Relaxed structures from a DFT study of the reaction Mg(C5H5)2(g) → MgC5H5* + C5H5* (dissociative adsorption; MgC5H5 goes to the As atom and C5H5 to the Al atom) at two bonded surface atoms (bare Al and bare As) on clean AlAs(110)

They can include metastable forms and reference structures, such as a clean host or a free molecule. Learned potentials proposed many of the starting structures, and made any amorphous part.

A slab (Al30As30C10H22Mg), relaxed in r2SCAN+rVV10 with the first 24 atoms held:
93
Lattice="12.0183 0 0 0 11.331 0 0 0 27.5" pbc="T T F"
H 0 0.912 6
H 4.006 0.912 6
H 8.012 0.912 6
H 2.003 3.366 6.041
H 6.009 3.366 6.041
H 10.015 3.366 6.041
H 0 6.578 6
H 4.006 6.578 6
H 8.012 6.578 6
H 2.003 9.031 6.041
H 6.009 9.031 6.041
H 10.015 9.031 6.041
Al 0 0 7.29
Al 4.006 0 7.29
Al 8.012 0 7.29
As 2.003 4.249 7.29
As 6.009 4.249 7.29
As 10.015 4.249 7.29
Al 0 5.665 7.29
Al 4.006 5.665 7.29
Al 8.012 5.665 7.29
As 2.003 9.915 7.29
As 6.009 9.915 7.29
As 10.015 9.915 7.29
As -0.001 1.35 9.314
As 8.01 1.349 9.316
As 4.007 1.351 9.312
Al 2.004 2.764 9.265
Al 6.009 2.767 9.266
Al 10.013 2.764 9.269
As 0.002 7.014 9.316
As 4.006 6.996 9.339
As 8.012 7.014 9.314
Al 2.012 8.421 9.263
Al 6.003 8.42 9.265
Al 10.014 8.423 9.263
As 2.005 4.164 11.292
As 6.012 4.17 11.287
As 10.011 4.168 11.298
Al -0.001 5.59 11.292
Al 4.01 5.595 11.35
Al 8.008 5.6 11.295
As 2.006 9.82 11.289
As 6.014 9.811 11.298
As 10.007 9.818 11.291
Al 4.017 11.239 11.27
Al 12.012 11.237 11.272
Al 8.009 11.252 11.287
As 4.047 1.36 13.259
As 8.007 1.367 13.286
As 12.001 1.353 13.266
Al 2.017 2.707 13.291
As 8.003 7.028 13.309
As 0.003 7.054 13.286
Al 6.019 2.827 13.366
Al 10.009 2.788 13.364
As 4.006 6.987 13.375
Al 2.042 8.449 13.364
Al 5.982 8.439 13.379
Al 10.003 8.455 13.372
Al 11.954 5.211 14.827
Al 4.033 10.863 14.816
Al 8.021 10.857 14.843
Al 12.007 10.851 14.822
Al 7.98 5.165 14.854
As 2.004 4.074 15.29
Al 4.017 5.466 15.327
As 5.998 4.004 15.491
As 9.999 4.008 15.512
As 2.013 9.733 15.466
As 6.017 9.691 15.512
As 10.018 9.679 15.514
H 4.497 7.317 16.847
H 11.693 1.449 16.962
H 1.832 7.449 17.034
C 3.856 6.496 17.18
C 2.464 6.708 17.5
H 2.045 0.397 17.742
C 0.242 1.705 17.848
Mg 1.809 3.456 17.798
C 4.327 5.485 18.097
C 1.491 1.174 18.247
H 5.344 5.131 18.173
C 2.1 5.834 18.505
C 11.864 2.675 18.802
H 10.948 3.246 18.775
C 3.264 5.062 18.877
H 1.131 5.794 18.988
C 1.867 1.812 19.458
H 3.335 4.374 19.71
C 0.849 2.734 19.803
H 2.759 1.604 20.031
H 0.83 3.362 20.682

A slab (Al30As30C10H22Mg), relaxed in r2SCAN+rVV10 with the first 24 atoms held:
93
Lattice="12.0183 0 0 0 11.331 0 0 0 27.5" pbc="T T F"
H 0 0.912 6
H 4.006 0.912 6
H 8.012 0.912 6
H 2.003 3.366 6.041
H 6.009 3.366 6.041
H 10.015 3.366 6.041
H 0 6.578 6
H 4.006 6.578 6
H 8.012 6.578 6
H 2.003 9.031 6.041
H 6.009 9.031 6.041
H 10.015 9.031 6.041
Al 0 0 7.29
Al 4.006 0 7.29
Al 8.012 0 7.29
As 2.003 4.249 7.29
As 6.009 4.249 7.29
As 10.015 4.249 7.29
Al 0 5.665 7.29
Al 4.006 5.665 7.29
Al 8.012 5.665 7.29
As 2.003 9.915 7.29
As 6.009 9.915 7.29
As 10.015 9.915 7.29
As 0 1.35 9.314
As 8.01 1.35 9.315
As 4.007 1.35 9.312
Al 2.004 2.765 9.265
Al 6.009 2.767 9.266
Al 10.014 2.764 9.268
As 0.003 7.014 9.316
As 4.006 6.996 9.338
As 8.012 7.014 9.314
Al 2.012 8.421 9.263
Al 6.003 8.42 9.265
Al 10.014 8.423 9.263
As 2.005 4.164 11.293
As 6.012 4.171 11.286
As 10.012 4.168 11.298
Al -0.001 5.591 11.292
Al 4.011 5.596 11.35
Al 8.009 5.6 11.295
As 2.006 9.82 11.29
As 6.015 9.812 11.297
As 10.007 9.818 11.292
Al 4.017 11.239 11.27
Al 12.012 11.237 11.273
Al 8.01 11.253 11.286
As 4.047 1.36 13.26
As 8.007 1.367 13.285
As 12.001 1.354 13.266
Al 2.018 2.706 13.291
As 8.004 7.029 13.308
As 0.004 7.055 13.287
Al 6.02 2.827 13.364
Al 10.009 2.788 13.364
As 4.007 6.988 13.373
Al 2.043 8.449 13.365
Al 5.982 8.44 13.378
Al 10.004 8.456 13.373
Al 11.955 5.211 14.828
Al 4.033 10.863 14.816
Al 8.021 10.857 14.842
Al 12.006 10.853 14.822
Al 7.982 5.167 14.854
As 2.006 4.075 15.289
Al 4.022 5.464 15.324
As 6.001 4.003 15.49
As 9.999 4.008 15.512
As 2.012 9.735 15.466
As 6.018 9.691 15.511
As 10.018 9.681 15.515
H 4.51 7.307 16.844
H 11.684 1.473 16.971
H 1.844 7.454 17.033
C 3.864 6.491 17.178
C 2.474 6.712 17.501
H 2.035 0.403 17.732
Mg 1.82 3.463 17.796
C 0.24 1.722 17.854
C 4.332 5.482 18.1
C 1.489 1.182 18.243
H 5.347 5.125 18.175
C 2.107 5.845 18.511
C 11.876 2.692 18.813
H 10.963 3.269 18.796
C 3.268 5.069 18.883
H 1.14 5.816 18.998
C 1.878 1.815 19.454
H 3.336 4.38 19.716
C 0.868 2.742 19.807
H 2.773 1.6 20.019
H 0.862 3.37 20.686

A slab (Al30As30C10H22Mg), relaxed in r2SCAN+rVV10 with the first 24 atoms held:
93
Lattice="12.0183 0 0 0 11.331 0 0 0 27.5" pbc="T T F"
H 0 0.912 6
H 4.006 0.912 6
H 8.012 0.912 6
H 2.003 3.366 6.041
H 6.009 3.366 6.041
H 10.015 3.366 6.041
H 0 6.578 6
H 4.006 6.578 6
H 8.012 6.578 6
H 2.003 9.031 6.041
H 6.009 9.031 6.041
H 10.015 9.031 6.041
Al 0 0 7.29
Al 4.006 0 7.29
Al 8.012 0 7.29
As 2.003 4.249 7.29
As 6.009 4.249 7.29
As 10.015 4.249 7.29
Al 0 5.665 7.29
Al 4.006 5.665 7.29
Al 8.012 5.665 7.29
As 2.003 9.915 7.29
As 6.009 9.915 7.29
As 10.015 9.915 7.29
As 4.006 1.343 9.313
As 12.017 1.35 9.318
As 8.016 1.355 9.313
Al 2.007 2.76 9.262
Al 6.005 2.761 9.264
Al 10.018 2.765 9.268
As 4.006 7.007 9.325
As 8.014 7.005 9.324
As 12.014 7.01 9.318
Al 2.001 8.421 9.264
Al 6.011 8.42 9.261
Al 10.013 8.427 9.27
As 2.008 4.167 11.283
As 6.001 4.161 11.294
As 10.021 4.159 11.305
Al 0.004 5.588 11.295
Al 4.005 5.6 11.321
Al 8.013 5.577 11.302
As 1.986 9.822 11.286
As 6.025 9.829 11.274
As 10.014 9.819 11.306
Al 4.001 11.222 11.266
Al 8.018 11.261 11.285
Al 12.014 11.259 11.295
As 3.979 1.26 13.271
As 0.014 1.368 13.309
As 7.999 1.381 13.29
Al 5.93 2.731 13.313
Al 2.05 2.772 13.325
As 0.02 7.023 13.303
As 7.999 7.018 13.31
As 4.015 7.077 13.283
Al 10.018 2.776 13.37
Al 10.019 8.429 13.375
Al 2.018 8.487 13.38
Al 6.006 8.491 13.36
Al 0.003 10.827 14.841
Al 8.025 10.839 14.809
Al 0.006 5.185 14.867
Al 8.053 5.198 14.893
Al 4.022 5.604 15.202
Al 3.998 11.006 15.19
As 2.079 4.088 15.4
As 5.962 4.086 15.363
As 10.033 3.988 15.537
As 1.982 9.669 15.527
As 6.037 9.704 15.474
As 10.014 9.671 15.502
H 4.105 1.665 15.785
C 4.09 1.185 16.776
H 3.454 7.418 16.76
H 6.129 7.383 17.021
C 4.045 6.579 17.137
H 6.288 1.142 17.264
H 1.929 1.478 17.332
Mg 4.296 3.413 17.371
C 5.433 6.715 17.509
C 5.273 1.252 17.612
C 2.959 1.427 17.65
C 3.476 5.642 18.082
H 2.423 5.418 18.182
C 5.716 5.846 18.538
C 4.868 1.479 18.916
C 3.435 1.588 18.939
C 4.502 5.185 18.914
H 6.685 5.679 18.985
H 5.516 1.534 19.779
H 2.833 1.735 19.824
H 4.373 4.533 19.771

A slab (Al30As30C10H22Mg), relaxed in r2SCAN+rVV10 with the first 24 atoms held:
93
Lattice="12.0183 0 0 0 11.331 0 0 0 27.5" pbc="T T F"
H 0 0.912 6
H 4.006 0.912 6
H 8.012 0.912 6
H 2.003 3.366 6.041
H 6.009 3.366 6.041
H 10.015 3.366 6.041
H 0 6.578 6
H 4.006 6.578 6
H 8.012 6.578 6
H 2.003 9.031 6.041
H 6.009 9.031 6.041
H 10.015 9.031 6.041
Al 0 0 7.29
Al 4.006 0 7.29
Al 8.012 0 7.29
As 2.003 4.249 7.29
As 6.009 4.249 7.29
As 10.015 4.249 7.29
Al 0 5.665 7.29
Al 4.006 5.665 7.29
Al 8.012 5.665 7.29
As 2.003 9.915 7.29
As 6.009 9.915 7.29
As 10.015 9.915 7.29
As -0.001 1.327 9.347
As 4.011 1.35 9.309
As 8.006 1.345 9.319
Al 10.019 2.749 9.257
Al 1.999 2.75 9.251
Al 6.008 2.765 9.263
As 0.002 7.03 9.299
As 4.006 6.995 9.343
As 8.01 7.015 9.315
Al 2.018 8.429 9.264
Al 6 8.424 9.269
Al 10.009 8.43 9.262
As 2.001 4.167 11.254
As 6.007 4.157 11.289
As 10.019 4.176 11.266
Al 0.008 5.6 11.258
Al 7.997 5.584 11.285
As 2.025 9.834 11.286
As 6.006 9.797 11.317
As 9.994 9.826 11.289
Al 12.015 11.218 11.335
Al 4.026 11.256 11.279
Al 7.995 11.255 11.298
Al 4.012 5.59 11.355
As 0.026 7.13 13.198
As 4.025 1.384 13.267
As 8.009 1.375 13.303
Al 1.994 2.758 13.271
Al 10.03 2.772 13.291
As 8.001 6.998 13.302
As 12.009 1.327 13.369
Al 6.011 2.829 13.381
As 3.989 6.913 13.413
Al 5.954 8.394 13.392
Al 2.092 8.466 13.352
Al 9.986 8.456 13.351
Al 0.044 5.324 14.724
Al 8.012 10.821 14.82
Al 4.028 10.868 14.81
Al 7.898 5.17 14.875
Al 12.001 10.961 15.18
As 1.948 4.02 15.345
As 10.061 4.14 15.374
As 2.044 9.712 15.441
As 5.975 3.964 15.544
Al 3.984 5.468 15.478
As 9.98 9.625 15.476
As 6.006 9.684 15.495
Mg 0.004 2.589 16.364
H 4.4 7.444 16.984
H 1.723 7.461 17.008
C 3.781 6.571 17.196
H 11.982 10.637 17.348
C 11.974 0.396 17.379
C 2.358 6.72 17.47
H 9.777 0.801 17.631
H 2.124 0.808 17.801
C 10.794 1.099 17.836
C 1.092 1.102 17.928
C 4.234 5.525 18.113
H 5.258 5.202 18.231
C 1.988 5.779 18.399
C 0.622 2.205 18.625
C 11.205 2.205 18.566
C 3.144 5.034 18.79
H 0.984 5.627 18.775
H 10.557 2.952 19.002
H 1.231 2.958 19.102
H 3.17 4.228 19.511

A slab (Al30As30C10H22Mg), relaxed in r2SCAN+rVV10 with the first 24 atoms held:
93
Lattice="12.0183 0 0 0 11.331 0 0 0 27.5" pbc="T T F"
H 0 0.912 6
H 4.006 0.912 6
H 8.012 0.912 6
H 2.003 3.366 6.041
H 6.009 3.366 6.041
H 10.015 3.366 6.041
H 0 6.578 6
H 4.006 6.578 6
H 8.012 6.578 6
H 2.003 9.031 6.041
H 6.009 9.031 6.041
H 10.015 9.031 6.041
Al 0 0 7.29
Al 4.006 0 7.29
Al 8.012 0 7.29
As 2.003 4.249 7.29
As 6.009 4.249 7.29
As 10.015 4.249 7.29
Al 0 5.665 7.29
Al 4.006 5.665 7.29
Al 8.012 5.665 7.29
As 2.003 9.915 7.29
As 6.009 9.915 7.29
As 10.015 9.915 7.29
As 4.009 1.349 9.31
As 8.008 1.35 9.31
Al 10.021 2.749 9.258
Al 1.999 2.751 9.253
Al 6.008 2.764 9.259
As 0 7.036 9.289
As 4.008 6.996 9.342
As 8.009 7.011 9.324
Al 2.019 8.428 9.265
Al 6 8.425 9.268
Al 10.007 8.431 9.263
As 0.002 1.323 9.355
As 1.999 4.182 11.25
Al 0.003 5.609 11.244
As 6.006 4.152 11.283
As 10.022 4.178 11.265
Al 7.996 5.584 11.303
As 2.027 9.816 11.3
As 6.006 9.805 11.309
As 9.994 9.825 11.293
Al 0.004 11.214 11.348
Al 4.013 11.253 11.279
Al 8 11.253 11.28
Al 4.02 5.593 11.355
As 0.011 7.146 13.175
As 3.98 1.385 13.263
As 8.017 1.384 13.263
Al 1.98 2.805 13.283
Al 10.033 2.775 13.291
As 7.993 6.984 13.338
As 0.003 1.331 13.391
Al 5.992 2.793 13.353
As 4.024 6.903 13.422
Al 2.102 8.434 13.367
Al 5.965 8.412 13.386
Al 9.97 8.462 13.364
Al 0.017 5.335 14.685
Al 3.987 10.866 14.805
Al 8.017 10.861 14.799
Al 7.887 5.141 14.914
Al 12.014 10.941 15.191
As 1.972 4.135 15.339
As 10.071 4.128 15.381
As 6.02 3.828 15.541
Al 4.176 5.453 15.487
As 2.038 9.65 15.476
As 9.967 9.647 15.485
As 6.003 9.748 15.456
Mg 0.078 2.59 16.306
H 3.494 7.422 16.957
H 6.173 7.552 17.088
C 4.147 6.584 17.198
C 0.011 0.419 17.378
H 11.99 10.66 17.357
C 5.557 6.767 17.499
H 2.205 0.751 17.73
H 9.859 0.912 17.687
C 1.191 1.088 17.879
C 10.893 1.173 17.855
C 3.719 5.473 18.041
H 2.703 5.112 18.118
C 5.947 5.787 18.385
C 0.785 2.222 18.567
C 11.368 2.277 18.552
C 4.818 4.983 18.711
H 6.951 5.634 18.755
H 1.438 2.954 19.022
H 10.762 3.055 18.993
H 4.83 4.119 19.361
